Relaxed surfaces of Sr2BiO4 (Pbam)

Miller indices refer to the conventional cell with roughly a = 6.2 Å, b = 10.4 Å, c = 3.6 Å. A slab's termination, or an adsorbate's site, needn't be the most stable one. Unless it was free, the lattice is the bulk crystal's, which may come from another functional.

A (130) slab with Cl added as an adsorbate (Bi12ClO48Sr24), relaxed in RPBE with the first 52 atoms held:
85
Lattice="7.2618 0 0 0 21.6002 0 0 0 24.3343" pbc="T T F"
O 1.815 18.079 6.896
O 5.446 18.079 6.896
O 1.815 21.473 7.037
O 5.446 21.473 7.037
O 0 15.314 7.073
O 3.631 15.314 7.073
Sr 0 19.734 7.271
Sr 3.631 19.734 7.271
Sr 0 1.397 7.673
Sr 3.631 1.397 7.673
Bi 1.815 5.454 7.802
Bi 5.446 5.454 7.802
O 0 3.955 7.864
O 3.631 3.955 7.864
Bi 1.815 16.355 7.973
Bi 5.446 16.355 7.973
O 0 7.158 8.198
O 3.631 7.158 8.198
Sr 0 9.503 8.226
Sr 3.631 9.503 8.226
O 1.815 11.197 8.406
O 5.446 11.197 8.406
Sr 0 13.152 8.39
Sr 3.631 13.152 8.39
O 0 17.174 9.204
O 3.631 17.174 9.204
O 1.815 14.64 9.303
O 5.446 14.64 9.303
O 1.815 1.927 9.623
O 5.446 1.927 9.623
O 0 20.935 9.834
O 3.631 20.935 9.834
O 1.815 5.286 9.939
O 5.446 5.286 9.939
Sr 0 3.531 10.463
Sr 3.631 3.531 10.463
Sr 0 6.882 10.71
Sr 3.631 6.882 10.71
O 0 9.484 10.693
O 3.631 9.484 10.693
Bi 1.815 0.275 10.917
Bi 5.446 0.275 10.917
Bi 1.815 11.075 10.917
Bi 5.446 11.075 10.917
O 0 12.666 11.141
O 3.631 12.666 11.141
Sr 0 15.269 11.124
Sr 3.631 15.269 11.124
Sr 0 18.62 11.371
Sr 3.631 18.62 11.371
O 1.815 16.864 11.895
O 5.446 16.864 11.895
O 3.637 1.218 11.99
O 7.256 1.218 11.99
O 1.815 20.247 12.202
O 5.446 20.237 12.217
O 1.815 7.479 12.515
O 5.446 7.491 12.511
O 3.633 4.94 12.629
O 7.26 4.94 12.629
O 1.815 10.829 13.152
Sr 3.635 9.008 13.448
Sr 7.258 9.008 13.448
O 5.446 10.903 13.396
O 3.883 14.945 13.594
O 7.01 14.945 13.594
Sr 0.02 12.608 13.804
Sr 3.61 12.608 13.804
Bi 1.815 5.795 13.853
Bi 5.446 5.796 13.854
Bi 5.446 16.416 14.003
O 0.169 18.311 13.976
O 3.462 18.311 13.976
Bi 1.815 16.933 14.067
Sr 0.009 20.793 14.162
Sr 3.622 20.793 14.162
Sr 3.632 2.473 14.559
Sr 7.26 2.473 14.559
O 3.633 6.821 14.737
O 7.26 6.821 14.737
O 1.815 0.727 14.775
O 5.446 0.719 14.793
O 1.815 4.093 14.955
O 5.446 4.093 14.955
Cl 1.815 12.451 16.076

A (130) slab with Cl added as an adsorbate (Bi12ClO48Sr24), relaxed in RPBE with the first 52 atoms held:
85
Lattice="7.2618 0 0 0 21.6002 0 0 0 24.3343" pbc="T T F"
O 1.815 18.079 6.896
O 5.446 18.079 6.896
O 1.815 21.473 7.037
O 5.446 21.473 7.037
O 0 15.314 7.073
O 3.631 15.314 7.073
Sr 0 19.734 7.271
Sr 3.631 19.734 7.271
Sr 0 1.397 7.673
Sr 3.631 1.397 7.673
Bi 1.815 5.454 7.802
Bi 5.446 5.454 7.802
O 0 3.955 7.864
O 3.631 3.955 7.864
Bi 1.815 16.355 7.973
Bi 5.446 16.355 7.973
O 0 7.158 8.198
O 3.631 7.158 8.198
Sr 0 9.503 8.226
Sr 3.631 9.503 8.226
O 1.815 11.197 8.406
O 5.446 11.197 8.406
Sr 0 13.152 8.39
Sr 3.631 13.152 8.39
O 0 17.174 9.204
O 3.631 17.174 9.204
O 1.815 14.64 9.303
O 5.446 14.64 9.303
O 1.815 1.927 9.623
O 5.446 1.927 9.623
O 0 20.935 9.834
O 3.631 20.935 9.834
O 1.815 5.286 9.939
O 5.446 5.286 9.939
Sr 0 3.531 10.463
Sr 3.631 3.531 10.463
Sr 0 6.882 10.71
Sr 3.631 6.882 10.71
O 0 9.484 10.693
O 3.631 9.484 10.693
Bi 1.815 0.275 10.917
Bi 5.446 0.275 10.917
Bi 1.815 11.075 10.917
Bi 5.446 11.075 10.917
O 0 12.666 11.141
O 3.631 12.666 11.141
Sr 0 15.269 11.124
Sr 3.631 15.269 11.124
Sr 0 18.62 11.371
Sr 3.631 18.62 11.371
O 1.815 16.864 11.895
O 5.446 16.864 11.895
O 0 1.207 11.996
O 3.631 1.206 11.997
O 1.815 20.222 12.207
O 5.447 20.222 12.207
O 0 4.94 12.602
O 3.631 4.958 12.594
O 1.798 7.505 12.561
O 5.464 7.505 12.561
O 1.871 10.94 13.218
O 5.391 10.94 13.218
Sr 3.631 8.987 13.445
Sr 3.631 12.617 13.643
O 0 15.012 13.642
O 3.631 15 13.631
Sr 0 9.035 13.718
Bi 1.814 5.772 13.844
Bi 5.448 5.772 13.844
Sr 0 12.585 13.768
Bi 1.811 16.667 14.028
Bi 5.451 16.667 14.028
O 0 18.178 13.981
O 3.631 18.183 13.977
Sr 0 20.73 14.179
Sr 3.631 20.728 14.175
Sr 0 2.419 14.546
Sr 3.631 2.409 14.574
O 3.631 6.779 14.743
O 1.814 0.643 14.794
O 5.448 0.643 14.794
O 0 6.737 14.774
O 1.821 4.032 14.896
O 5.44 4.032 14.896
Cl 0 10.927 16.101
